Relaxed structures from a DFT study of Re at the Σ5 (001) twist grain boundary in bcc Mo

They can include metastable forms and reference structures, such as a clean host or a free molecule. Learned potentials proposed many of the starting structures, and made any amorphous part.

A periodic cell (Mo163Re), relaxed in r2SCAN with the first 32 atoms held:
164
Lattice="9.9636 0 0 0 9.9636 0 -1.9842 1.9842 26.1971" pbc="T T T"
Mo 8.542 0.077 0
Mo 5.398 1.915 0
Mo 3.56 5.059 0
Mo 0.416 6.897 0
Mo 2.547 2.244 0.391
Mo 6.412 4.729 0.389
Mo 7.529 7.226 0.391
Mo 1.431 9.711 0.389
Mo 3.637 0.346 1.726
Mo 0.344 1.646 1.73
Mo 8.619 5.328 1.726
Mo 5.326 6.629 1.73
Mo 7.367 2.426 1.924
Mo 4.48 3.487 1.946
Mo 1.596 4.55 1.923
Mo 2.384 7.408 1.924
Mo 9.462 8.469 1.946
Mo 6.578 9.532 1.923
Mo 4.986 2.981 24.251
Mo 1.066 5.079 24.274
Mo 3.925 5.868 24.273
Mo 0.004 7.963 24.251
Mo 6.049 10.062 24.274
Mo -1.057 10.85 24.273
Mo 1.845 2.138 24.471
Mo -1.837 3.827 24.467
Mo 6.827 7.12 24.471
Mo 3.145 8.81 24.467
Mo 6.228 4.914 25.808
Mo -1.239 6.03 25.807
Mo 1.246 9.896 25.808
Mo 3.743 11.012 25.807
Mo 8.487 0.495 3.419
Mo 5.456 1.498 3.413
Mo 2.483 2.454 3.402
Mo 9.463 3.486 3.41
Mo 6.478 4.522 3.397
Mo 3.505 5.477 3.42
Mo 0.474 6.479 3.412
Mo 7.465 7.435 3.4
Mo 4.481 8.469 3.41
Mo 1.497 9.504 3.397
Mo 3.485 0.489 4.948
Mo 0.493 1.506 4.946
Mo 8.468 5.47 4.947
Mo 5.474 6.486 4.946
Mo 7.467 2.49 4.987
Mo 4.482 3.486 5.004
Mo 1.497 4.482 4.996
Mo 2.486 7.472 4.987
Mo 9.465 8.468 5.003
Mo 6.478 9.464 4.995
Mo 5.474 1.495 6.549
Mo 9.466 3.487 6.546
Mo 6.47 4.487 6.541
Mo 0.493 6.477 6.546
Mo 4.484 8.468 6.547
Mo 1.489 9.47 6.541
Mo 2.488 2.492 6.557
Mo 3.487 5.475 6.562
Mo 7.469 7.474 6.552
Mo 8.469 10.457 6.558
Mo 0.493 1.494 8.1
Mo 7.476 2.49 8.112
Mo 8.457 5.481 8.106
Mo 5.475 6.477 8.098
Mo 2.494 7.471 8.111
Mo 3.478 10.462 8.108
Mo 4.485 3.476 8.166
Mo 1.488 4.492 8.162
Mo -0.498 8.457 8.161
Mo 6.472 9.473 8.158
Mo 5.478 1.494 9.669
Mo 2.501 2.538 9.721
Mo -0.48 3.485 9.681
Mo 6.458 4.486 9.674
Mo 3.472 5.432 9.717
Mo 0.491 6.484 9.664
Mo 7.477 7.516 9.709
Mo 4.501 8.464 9.681
Mo 1.474 9.469 9.673
Mo 8.453 10.416 9.707
Mo 0.504 1.491 11.146
Mo 5.47 6.466 11.147
Mo 7.585 2.562 11.176
Mo 8.354 5.403 11.182
Mo 2.599 7.538 11.175
Mo 3.367 10.388 11.185
Mo 4.695 3.284 11.408
Mo 1.274 4.663 11.404
Mo -0.297 8.287 11.391
Mo 6.271 9.646 11.393
Re 2.432 2.742 12.651
Mo 3.52 5.184 12.685
Mo 7.417 7.74 12.68
Mo 8.525 10.193 12.681
Mo 6.33 4.973 13.149
Mo 4.617 7.987 13.143
Mo 1.37 9.948 13.148
Mo -0.317 2.982 13.173
Mo 6.762 2.05 13.479
Mo -0.768 5.92 13.482
Mo 1.774 7.031 13.477
Mo 4.216 10.904 13.478
Mo 4.848 3.121 14.823
Mo 1.148 4.832 14.809
Mo -0.131 8.104 14.825
Mo 6.12 9.832 14.824
Mo 1.955 1.91 15.004
Mo 7.98 3.985 15.011
Mo 4.046 6.067 15.013
Mo 6.924 6.882 15.017
Mo 2.996 8.97 15.021
Mo -0.929 11.049 15.021
Mo 6.949 1.991 16.494
Mo 0.006 3.005 16.504
Mo 2.999 3.985 16.505
Mo 5.989 4.96 16.508
Mo -0.955 5.976 16.496
Mo 1.964 6.968 16.491
Mo 4.981 7.988 16.504
Mo 7.976 8.964 16.497
Mo 1.009 9.943 16.512
Mo 4.024 10.962 16.499
Mo 4.979 2.989 18.041
Mo 1.012 4.978 18.041
Mo -0.004 7.971 18.038
Mo 5.993 9.96 18.043
Mo 1.999 1.984 18.089
Mo 7.977 3.981 18.089
Mo 3.994 5.978 18.081
Mo 6.982 6.967 18.088
Mo 2.995 8.963 18.092
Mo -0.988 10.959 18.082
Mo 6.978 1.991 19.637
Mo 0.006 2.986 19.647
Mo 2.995 3.978 19.642
Mo -0.99 5.974 19.645
Mo 1.995 6.972 19.636
Mo 4.987 7.969 19.648
Mo 7.977 8.96 19.64
Mo 3.992 10.956 19.646
Mo 5.988 4.975 19.653
Mo 1.006 9.957 19.654
Mo 1.989 1.988 21.248
Mo 4.988 2.985 21.193
Mo 7.987 3.977 21.249
Mo 1.002 4.982 21.2
Mo 3.99 5.97 21.207
Mo 6.971 6.97 21.247
Mo 0.006 7.967 21.192
Mo 3.005 8.959 21.25
Mo 5.984 9.964 21.2
Mo -0.991 10.952 21.207
Mo 6.977 2.007 22.778
Mo 0.005 2.983 22.787
Mo 2.997 3.958 22.783
Mo 6.022 4.98 22.8
Mo -1.028 5.966 22.796
Mo 1.995 6.988 22.778
Mo 4.987 7.965 22.787
Mo 7.979 8.94 22.783
Mo 1.04 9.962 22.8
Mo 3.954 10.949 22.796

A periodic cell (Mo163Re), relaxed in r2SCAN with the first 32 atoms held:
164
Lattice="9.9636 0 0 0 9.9636 0 -1.9842 1.9842 26.1971" pbc="T T T"
Mo 8.542 0.077 0
Mo 5.398 1.915 0
Mo 3.56 5.059 0
Mo 0.416 6.897 0
Mo 2.547 2.244 0.391
Mo 6.412 4.729 0.389
Mo 7.529 7.226 0.391
Mo 1.431 9.711 0.389
Mo 3.637 0.346 1.726
Mo 0.344 1.646 1.73
Mo 8.619 5.328 1.726
Mo 5.326 6.629 1.73
Mo 7.367 2.426 1.924
Mo 4.48 3.487 1.946
Mo 1.596 4.55 1.923
Mo 2.384 7.408 1.924
Mo 9.462 8.469 1.946
Mo 6.578 9.532 1.923
Mo 4.986 2.981 24.251
Mo 1.066 5.079 24.274
Mo 3.925 5.868 24.273
Mo 0.004 7.963 24.251
Mo 6.049 10.062 24.274
Mo -1.057 10.85 24.273
Mo 1.845 2.138 24.471
Mo -1.837 3.827 24.467
Mo 6.827 7.12 24.471
Mo 3.145 8.81 24.467
Mo 6.228 4.914 25.808
Mo -1.239 6.03 25.807
Mo 1.246 9.896 25.808
Mo 3.743 11.012 25.807
Mo 8.488 0.494 3.42
Mo 5.457 1.497 3.412
Mo 2.485 2.452 3.401
Mo 9.464 3.486 3.411
Mo 6.48 4.521 3.397
Mo 3.506 5.476 3.421
Mo 0.475 6.478 3.413
Mo 7.466 7.434 3.4
Mo 4.482 8.467 3.411
Mo 1.498 9.502 3.397
Mo 3.488 0.487 4.947
Mo 0.495 1.504 4.946
Mo 8.47 5.469 4.948
Mo 5.476 6.485 4.947
Mo 7.469 2.489 4.988
Mo 4.485 3.485 5.004
Mo 1.499 4.481 4.997
Mo 2.488 7.47 4.988
Mo 9.468 8.467 5.003
Mo 6.481 9.463 4.996
Mo 5.478 1.493 6.547
Mo -0.494 3.484 6.546
Mo 6.474 4.484 6.542
Mo 0.496 6.474 6.549
Mo 4.487 8.465 6.547
Mo 1.493 9.467 6.542
Mo 2.491 2.49 6.555
Mo 3.491 5.472 6.565
Mo 7.473 7.471 6.551
Mo 8.473 10.454 6.561
Mo 0.498 1.492 8.099
Mo 7.482 2.487 8.112
Mo 8.463 5.478 8.106
Mo 5.479 6.475 8.101
Mo 2.498 7.469 8.115
Mo 3.481 10.46 8.104
Mo 4.49 3.474 8.165
Mo 1.493 4.489 8.165
Mo -0.494 8.456 8.161
Mo 6.476 9.472 8.159
Mo 5.487 1.485 9.664
Mo 2.506 2.533 9.714
Mo -0.48 3.482 9.68
Mo 6.459 4.482 9.675
Mo 3.477 5.426 9.725
Mo 0.5 6.474 9.668
Mo 7.489 7.513 9.706
Mo 4.505 8.462 9.68
Mo 1.479 9.467 9.675
Mo 8.464 10.414 9.713
Mo 0.51 1.5 11.146
Mo 5.476 6.475 11.146
Mo 7.587 2.56 11.178
Mo 8.355 5.402 11.181
Mo 2.61 7.539 11.181
Mo 3.378 10.389 11.18
Mo 4.706 3.302 11.403
Mo 1.28 4.683 11.412
Mo -0.289 8.283 11.392
Mo 6.272 9.645 11.396
Mo 2.46 2.784 12.682
Re 3.547 5.225 12.653
Mo 7.419 7.739 12.678
Mo 8.528 10.189 12.681
Mo -0.345 2.992 13.147
Mo 4.616 7.981 13.147
Mo 1.368 9.945 13.145
Mo 6.301 4.986 13.174
Mo 6.756 2.048 13.478
Mo -0.776 5.919 13.482
Mo 1.772 7.029 13.476
Mo 4.211 10.901 13.48
Mo 4.84 3.129 14.815
Mo 1.137 4.844 14.819
Mo -0.133 8.095 14.829
Mo 6.117 9.824 14.82
Mo 1.94 1.898 15.014
Mo 7.971 3.982 15.011
Mo 4.031 6.053 15.006
Mo 6.916 6.879 15.02
Mo 2.991 8.961 15.02
Mo -0.938 11.045 15.018
Mo 6.941 1.988 16.492
Mo -0.004 3.004 16.502
Mo 2.987 3.979 16.505
Mo 5.98 4.96 16.509
Mo -0.963 5.973 16.499
Mo 1.962 6.966 16.495
Mo 4.977 7.985 16.506
Mo 7.973 8.963 16.497
Mo 1.004 9.941 16.509
Mo 4.021 10.96 16.497
Mo 4.973 2.986 18.039
Mo 1.006 4.975 18.044
Mo -0.008 7.968 18.041
Mo 5.989 9.957 18.041
Mo 1.994 1.982 18.088
Mo 7.972 3.978 18.089
Mo 3.988 5.976 18.082
Mo 6.977 6.965 18.09
Mo 2.991 8.961 18.093
Mo -0.994 10.957 18.081
Mo 6.974 1.99 19.636
Mo 0.001 2.985 19.647
Mo 2.991 3.977 19.642
Mo -0.994 5.973 19.646
Mo 1.992 6.971 19.638
Mo 4.984 7.968 19.648
Mo 7.973 8.959 19.64
Mo 3.989 10.955 19.645
Mo 5.984 4.974 19.653
Mo 1.003 9.955 19.653
Mo 1.987 1.988 21.247
Mo 4.985 2.984 21.193
Mo 7.984 3.976 21.249
Mo 0.999 4.981 21.201
Mo 3.988 5.969 21.208
Mo 6.969 6.969 21.248
Mo 0.003 7.966 21.193
Mo 5.981 9.963 21.2
Mo -0.994 10.951 21.207
Mo 3.003 8.958 21.25
Mo 6.976 2.006 22.778
Mo 0.004 2.982 22.787
Mo 2.996 3.958 22.783
Mo 6.02 4.98 22.8
Mo -1.03 5.966 22.796
Mo 1.994 6.988 22.779
Mo 4.986 7.964 22.788
Mo 7.978 8.94 22.782
Mo 1.039 9.962 22.8
Mo 3.953 10.948 22.796

A periodic cell (Mo163Re), relaxed in r2SCAN with the first 32 atoms held:
164
Lattice="9.9636 0 0 0 9.9636 0 -1.9842 1.9842 26.1971" pbc="T T T"
Mo 8.542 0.077 0
Mo 5.398 1.915 0
Mo 3.56 5.059 0
Mo 0.416 6.897 0
Mo 2.547 2.244 0.391
Mo 6.412 4.729 0.389
Mo 7.529 7.226 0.391
Mo 1.431 9.711 0.389
Mo 3.637 0.346 1.726
Mo 0.344 1.646 1.73
Mo 8.619 5.328 1.726
Mo 5.326 6.629 1.73
Mo 7.367 2.426 1.924
Mo 4.48 3.487 1.946
Mo 1.596 4.55 1.923
Mo 2.384 7.408 1.924
Mo 9.462 8.469 1.946
Mo 6.578 9.532 1.923
Mo 4.986 2.981 24.251
Mo 1.066 5.079 24.274
Mo 3.925 5.868 24.273
Mo 0.004 7.963 24.251
Mo 6.049 10.062 24.274
Mo -1.057 10.85 24.273
Mo 1.845 2.138 24.471
Mo -1.837 3.827 24.467
Mo 6.827 7.12 24.471
Mo 3.145 8.81 24.467
Mo 6.228 4.914 25.808
Mo -1.239 6.03 25.807
Mo 1.246 9.896 25.808
Mo 3.743 11.012 25.807
Mo 8.488 0.494 3.42
Mo 5.457 1.497 3.415
Mo 2.485 2.452 3.401
Mo 9.464 3.485 3.412
Mo 6.48 4.521 3.397
Mo 3.506 5.476 3.42
Mo 0.475 6.479 3.414
Mo 7.466 7.434 3.401
Mo 4.482 8.467 3.411
Mo 1.498 9.502 3.398
Mo 3.489 0.487 4.947
Mo 0.496 1.504 4.944
Mo 8.47 5.469 4.947
Mo 5.477 6.485 4.945
Mo 7.47 2.489 4.987
Mo 4.486 3.484 5
Mo 1.499 4.482 4.994
Mo 2.488 7.47 4.99
Mo 9.469 8.467 5.002
Mo 6.482 9.463 4.993
Mo -0.494 3.483 6.548
Mo 6.475 4.485 6.543
Mo 4.489 8.467 6.548
Mo 1.492 9.467 6.546
Mo 5.478 1.494 6.553
Mo 2.492 2.488 6.551
Mo 3.491 5.473 6.563
Mo 0.496 6.473 6.554
Mo 7.474 7.471 6.551
Mo 8.472 10.456 6.56
Mo 0.496 1.497 8.096
Mo 7.478 2.49 8.113
Mo 8.462 5.477 8.106
Mo 5.479 6.476 8.099
Mo 2.496 7.469 8.115
Mo 3.484 10.457 8.107
Mo 4.49 3.469 8.152
Mo 1.495 4.491 8.154
Mo -0.492 8.455 8.158
Mo 6.483 9.475 8.15
Mo 5.483 1.49 9.686
Mo 2.502 2.521 9.704
Mo -0.474 3.483 9.688
Mo 6.452 4.487 9.684
Mo 3.475 5.441 9.713
Mo 0.498 6.473 9.684
Mo 7.482 7.509 9.702
Mo 4.512 8.463 9.679
Mo 1.481 9.456 9.686
Mo 8.471 10.417 9.707
Mo 0.506 1.491 11.152
Mo 7.583 2.556 11.175
Mo 8.362 5.412 11.179
Mo 5.475 6.484 11.155
Re 2.603 7.524 11.158
Mo 3.38 10.364 11.181
Mo 4.645 3.323 11.372
Mo 1.338 4.647 11.377
Mo -0.312 8.299 11.379
Mo 6.321 9.622 11.374
Mo 2.438 2.739 12.7
Mo 3.549 5.232 12.701
Mo 7.412 7.718 12.7
Mo 8.537 10.204 12.705
Mo -0.401 3.05 13.107
Mo 6.377 4.918 13.121
Mo 4.524 8.065 13.062
Mo 1.414 9.891 13.11
Mo 6.74 2.044 13.48
Mo -0.749 5.918 13.489
Mo 1.754 7.043 13.477
Mo 4.233 10.898 13.487
Mo 4.841 3.129 14.827
Mo 1.148 4.829 14.822
Mo -0.147 8.113 14.827
Mo 6.131 9.806 14.817
Mo 1.934 1.882 15.017
Mo 7.975 3.98 15.035
Mo 4.048 6.076 15.016
Mo 6.911 6.864 15.014
Mo 2.99 8.962 15.043
Mo -0.928 11.057 15.018
Mo 6.941 1.983 16.492
Mo 0.001 3.004 16.508
Mo 2.994 3.981 16.5
Mo 5.984 4.956 16.511
Mo -0.957 5.977 16.498
Mo 1.959 6.964 16.494
Mo 4.982 7.986 16.506
Mo 7.974 8.962 16.503
Mo 1.002 9.939 16.515
Mo 4.027 10.959 16.498
Mo 4.975 2.986 18.04
Mo 1.01 4.974 18.043
Mo -0.008 7.967 18.04
Mo 5.992 9.955 18.042
Mo 1.997 1.982 18.09
Mo 7.975 3.978 18.096
Mo 3.99 5.974 18.082
Mo 6.978 6.963 18.089
Mo 2.993 8.96 18.099
Mo -0.992 10.957 18.083
Mo 6.976 1.989 19.637
Mo 0.004 2.985 19.649
Mo 2.994 3.977 19.642
Mo -0.992 5.972 19.646
Mo 1.994 6.971 19.638
Mo 4.986 7.967 19.648
Mo 7.975 8.958 19.643
Mo 3.99 10.954 19.646
Mo 5.986 4.973 19.654
Mo 1.004 9.955 19.655
Mo 1.988 1.987 21.249
Mo 4.986 2.984 21.194
Mo 1.001 4.981 21.201
Mo 3.989 5.968 21.209
Mo 6.97 6.969 21.249
Mo 0.004 7.965 21.194
Mo 5.982 9.962 21.201
Mo -0.993 10.95 21.209
Mo 7.986 3.976 21.252
Mo 3.004 8.958 21.252
Mo 6.976 2.006 22.778
Mo 0.004 2.982 22.787
Mo 2.997 3.957 22.783
Mo 6.021 4.98 22.8
Mo -1.029 5.966 22.796
Mo 1.994 6.988 22.779
Mo 4.986 7.964 22.788
Mo 7.979 8.939 22.783
Mo 1.039 9.962 22.8
Mo 3.953 10.948 22.796

A periodic cell (Mo163Re), relaxed in r2SCAN with the first 32 atoms held:
164
Lattice="9.9636 0 0 0 9.9636 0 -1.9842 1.9842 26.1971" pbc="T T T"
Mo 8.542 0.077 0
Mo 5.398 1.915 0
Mo 3.56 5.059 0
Mo 0.416 6.897 0
Mo 2.547 2.244 0.391
Mo 6.412 4.729 0.389
Mo 7.529 7.226 0.391
Mo 1.431 9.711 0.389
Mo 3.637 0.346 1.726
Mo 0.344 1.646 1.73
Mo 8.619 5.328 1.726
Mo 5.326 6.629 1.73
Mo 7.367 2.426 1.924
Mo 4.48 3.487 1.946
Mo 1.596 4.55 1.923
Mo 2.384 7.408 1.924
Mo 9.462 8.469 1.946
Mo 6.578 9.532 1.923
Mo 4.986 2.981 24.251
Mo 1.066 5.079 24.274
Mo 3.925 5.868 24.273
Mo 0.004 7.963 24.251
Mo 6.049 10.062 24.274
Mo -1.057 10.85 24.273
Mo 1.845 2.138 24.471
Mo -1.837 3.827 24.467
Mo 6.827 7.12 24.471
Mo 3.145 8.81 24.467
Mo 6.228 4.914 25.808
Mo -1.239 6.03 25.807
Mo 1.246 9.896 25.808
Mo 3.743 11.012 25.807
Mo 8.487 0.495 3.42
Mo 5.456 1.497 3.414
Mo 2.484 2.453 3.402
Mo 9.463 3.486 3.411
Mo 6.478 4.522 3.398
Mo 3.505 5.477 3.419
Mo 0.475 6.479 3.415
Mo 7.466 7.435 3.402
Mo 4.481 8.468 3.411
Mo 1.497 9.504 3.397
Mo 3.487 0.488 4.95
Mo 0.494 1.505 4.946
Mo 8.468 5.469 4.948
Mo 5.475 6.486 4.944
Mo 7.468 2.489 4.987
Mo 4.484 3.485 5.002
Mo 1.497 4.483 4.993
Mo 2.486 7.472 4.987
Mo 9.465 8.467 5.001
Mo 6.478 9.464 4.994
Mo 9.466 3.486 6.548
Mo 6.472 4.487 6.543
Mo 1.489 9.467 6.543
Mo 5.476 1.495 6.554
Mo 2.489 2.49 6.555
Mo 3.488 5.475 6.559
Mo 0.494 6.474 6.553
Mo 7.471 7.471 6.552
Mo 4.485 8.467 6.551
Mo 8.469 10.457 6.559
Mo 0.496 1.492 8.099
Mo 7.478 2.49 8.112
Mo 8.462 5.478 8.107
Mo 5.478 6.471 8.096
Mo 2.492 7.473 8.114
Mo 3.481 10.461 8.109
Mo 4.485 3.474 8.156
Mo 1.49 4.496 8.15
Mo -0.503 8.454 8.152
Mo 6.472 9.474 8.155
Mo 5.482 1.494 9.685
Mo 2.505 2.523 9.709
Mo -0.471 3.479 9.688
Mo 6.455 4.482 9.682
Mo 3.478 5.443 9.707
Mo 0.497 6.477 9.685
Mo 7.473 7.51 9.703
Mo 4.501 8.473 9.693
Mo 1.47 9.466 9.673
Mo 8.462 10.419 9.706
Mo 0.507 1.481 11.154
Mo 7.581 2.551 11.175
Mo 8.36 5.407 11.179
Mo 5.477 6.474 11.152
Mo 2.599 7.562 11.178
Re 3.377 10.403 11.162
Mo 4.644 3.318 11.374
Mo 1.336 4.641 11.375
Mo -0.341 8.306 11.37
Mo 6.295 9.628 11.383
Mo 2.434 2.733 12.698
Mo 3.544 5.225 12.702
Mo 7.411 7.723 12.702
Mo 8.536 10.21 12.704
Mo -0.393 3.047 13.118
Mo 6.385 4.915 13.11
Mo 4.571 8.037 13.107
Mo 1.456 9.868 13.068
Mo 6.737 2.047 13.486
Mo -0.753 5.92 13.485
Mo 1.754 7.03 13.484
Mo 4.233 10.887 13.48
Mo 4.84 3.131 14.827
Mo 1.148 4.83 14.822
Mo -0.143 8.117 14.824
Mo 6.135 9.812 14.823
Mo 1.939 1.884 15.015
Mo 7.977 3.983 15.035
Mo 4.054 6.079 15.018
Mo 6.914 6.867 15.017
Mo 2.998 8.965 15.043
Mo -0.923 11.06 15.016
Mo 6.944 1.984 16.494
Mo 0.003 3.006 16.507
Mo 2.995 3.98 16.501
Mo 5.987 4.957 16.513
Mo -0.955 5.978 16.496
Mo 1.96 6.965 16.494
Mo 4.985 7.987 16.51
Mo 7.977 8.962 16.504
Mo 1.005 9.94 16.512
Mo 4.028 10.961 16.498
Mo 4.977 2.987 18.041
Mo 1.011 4.976 18.043
Mo -0.006 7.97 18.039
Mo 5.994 9.958 18.044
Mo 1.999 1.983 18.09
Mo 7.977 3.979 18.096
Mo 3.992 5.976 18.083
Mo 6.981 6.964 18.09
Mo 2.995 8.961 18.1
Mo -0.99 10.958 18.082
Mo 6.977 1.99 19.637
Mo 0.005 2.986 19.648
Mo 2.994 3.977 19.642
Mo -0.991 5.972 19.646
Mo 1.995 6.972 19.638
Mo 4.987 7.968 19.649
Mo 7.977 8.959 19.643
Mo 3.991 10.955 19.647
Mo 5.987 4.973 19.655
Mo 1.005 9.955 19.654
Mo 1.988 1.988 21.249
Mo 4.987 2.984 21.194
Mo 1.001 4.981 21.201
Mo 3.99 5.969 21.209
Mo 6.971 6.97 21.249
Mo 0.005 7.966 21.194
Mo 5.983 9.963 21.202
Mo -0.992 10.951 21.209
Mo 7.987 3.976 21.252
Mo 3.005 8.959 21.253
Mo 6.977 2.006 22.778
Mo 0.005 2.982 22.787
Mo 2.997 3.958 22.783
Mo 6.021 4.98 22.8
Mo -1.029 5.966 22.796
Mo 1.994 6.988 22.779
Mo 4.986 7.964 22.788
Mo 7.979 8.94 22.784
Mo 1.039 9.962 22.8
Mo 3.953 10.948 22.796

A periodic cell (Mo163Re), relaxed in r2SCAN with the first 32 atoms held:
164
Lattice="9.9636 0 0 0 9.9636 0 -1.9842 1.9842 26.1971" pbc="T T T"
Mo 8.542 0.077 0
Mo 5.398 1.915 0
Mo 3.56 5.059 0
Mo 0.416 6.897 0
Mo 2.547 2.244 0.391
Mo 6.412 4.729 0.389
Mo 7.529 7.226 0.391
Mo 1.431 9.711 0.389
Mo 3.637 0.346 1.726
Mo 0.344 1.646 1.73
Mo 8.619 5.328 1.726
Mo 5.326 6.629 1.73
Mo 7.367 2.426 1.924
Mo 4.48 3.487 1.946
Mo 1.596 4.55 1.923
Mo 2.384 7.408 1.924
Mo 9.462 8.469 1.946
Mo 6.578 9.532 1.923
Mo 4.986 2.981 24.251
Mo 1.066 5.079 24.274
Mo 3.925 5.868 24.273
Mo 0.004 7.963 24.251
Mo 6.049 10.062 24.274
Mo -1.057 10.85 24.273
Mo 1.845 2.138 24.471
Mo -1.837 3.827 24.467
Mo 6.827 7.12 24.471
Mo 3.145 8.81 24.467
Mo 6.228 4.914 25.808
Mo -1.239 6.03 25.807
Mo 1.246 9.896 25.808
Mo 3.743 11.012 25.807
Mo 8.488 0.495 3.42
Mo 5.457 1.497 3.414
Mo 2.484 2.453 3.402
Mo 9.463 3.485 3.411
Mo 6.479 4.521 3.398
Mo 3.505 5.476 3.42
Mo 0.475 6.479 3.414
Mo 7.466 7.435 3.401
Mo 4.481 8.468 3.412
Mo 1.497 9.504 3.397
Mo 3.486 0.488 4.948
Mo 0.494 1.504 4.95
Mo 8.469 5.469 4.946
Mo 5.475 6.486 4.945
Mo 7.469 2.489 4.988
Mo 4.484 3.485 5.002
Mo 1.498 4.481 4.994
Mo 2.486 7.471 4.986
Mo 9.466 8.468 5.002
Mo 6.479 9.464 4.994
Mo -0.497 3.485 6.549
Mo 6.472 4.486 6.543
Mo 0.494 6.476 6.549
Mo 4.486 8.467 6.548
Mo 1.491 9.468 6.544
Mo 5.476 1.494 6.551
Mo 2.49 2.49 6.555
Mo 3.49 5.475 6.559
Mo 7.471 7.471 6.552
Mo 8.47 10.456 6.563
Mo 0.495 1.494 8.106
Mo 7.478 2.489 8.114
Mo 8.461 5.483 8.101
Mo 5.477 6.476 8.098
Mo 2.496 7.466 8.108
Mo 3.478 10.461 8.108
Mo 4.491 3.475 8.156
Mo 1.492 4.49 8.155
Mo -0.497 8.458 8.157
Mo 6.468 9.472 8.154
Mo 5.48 1.493 9.682
Mo 2.498 2.532 9.71
Mo -0.476 3.485 9.683
Mo 6.46 4.481 9.681
Mo 3.481 5.433 9.707
Mo 0.498 6.475 9.678
Mo 7.478 7.514 9.703
Mo 4.5 8.468 9.687
Mo 1.473 9.463 9.677
Mo 8.462 10.415 9.713
Re 0.499 1.491 11.136
Mo 5.48 6.474 11.148
Mo 7.601 2.554 11.173
Mo 8.361 5.41 11.175
Mo 2.597 7.536 11.171
Mo 3.357 10.391 11.177
Mo 4.667 3.313 11.382
Mo 1.315 4.646 11.38
Mo -0.317 8.302 11.377
Mo 6.293 9.635 11.386
Mo 2.424 2.739 12.685
Mo 3.539 5.213 12.694
Mo 7.423 7.735 12.691
Mo 8.538 10.209 12.687
Mo -0.356 3.004 13.141
Mo 6.367 4.94 13.124
Mo 4.598 8.008 13.123
Mo 1.359 9.943 13.142
Mo 6.749 2.052 13.474
Mo -0.759 5.913 13.48
Mo 1.762 7.037 13.477
Mo 4.219 10.898 13.477
Mo 4.845 3.119 14.826
Mo 1.143 4.838 14.821
Mo -0.139 8.107 14.826
Mo 6.122 9.826 14.821
Mo 1.939 1.893 15.021
Mo 7.974 3.982 15.026
Mo 4.049 6.072 15.015
Mo 6.917 6.873 15.014
Mo 2.994 8.966 15.026
Mo -0.936 11.052 15.022
Mo 6.942 1.986 16.495
Mo -0.001 3.006 16.508
Mo 2.994 3.983 16.499
Mo 5.987 4.958 16.51
Mo -0.958 5.977 16.497
Mo 1.961 6.969 16.493
Mo 4.98 7.988 16.504
Mo 7.973 8.962 16.499
Mo 1.004 9.94 16.513
Mo 4.024 10.96 16.5
Mo 4.975 2.988 18.041
Mo 1.01 4.976 18.043
Mo -0.007 7.969 18.04
Mo 5.991 9.958 18.044
Mo 1.997 1.983 18.091
Mo 7.974 3.98 18.095
Mo 3.991 5.977 18.081
Mo 6.978 6.965 18.089
Mo 2.993 8.961 18.095
Mo -0.992 10.958 18.083
Mo 6.976 1.99 19.638
Mo 0.003 2.986 19.649
Mo 2.993 3.978 19.641
Mo -0.992 5.973 19.645
Mo 1.994 6.972 19.637
Mo 4.985 7.968 19.648
Mo 7.975 8.959 19.641
Mo 3.989 10.955 19.646
Mo 5.986 4.974 19.653
Mo 1.004 9.956 19.655
Mo 1.988 1.988 21.249
Mo 4.986 2.985 21.194
Mo 1.001 4.981 21.201
Mo 3.989 5.97 21.208
Mo 6.97 6.97 21.248
Mo 0.004 7.966 21.194
Mo 5.983 9.963 21.201
Mo -0.993 10.951 21.209
Mo 7.986 3.977 21.251
Mo 3.004 8.958 21.251
Mo 6.976 2.006 22.778
Mo 0.004 2.983 22.788
Mo 2.997 3.958 22.783
Mo 6.021 4.98 22.8
Mo -1.029 5.967 22.796
Mo 1.994 6.988 22.778
Mo 4.986 7.965 22.787
Mo 7.978 8.94 22.783
Mo 1.039 9.962 22.8
Mo 3.953 10.948 22.796
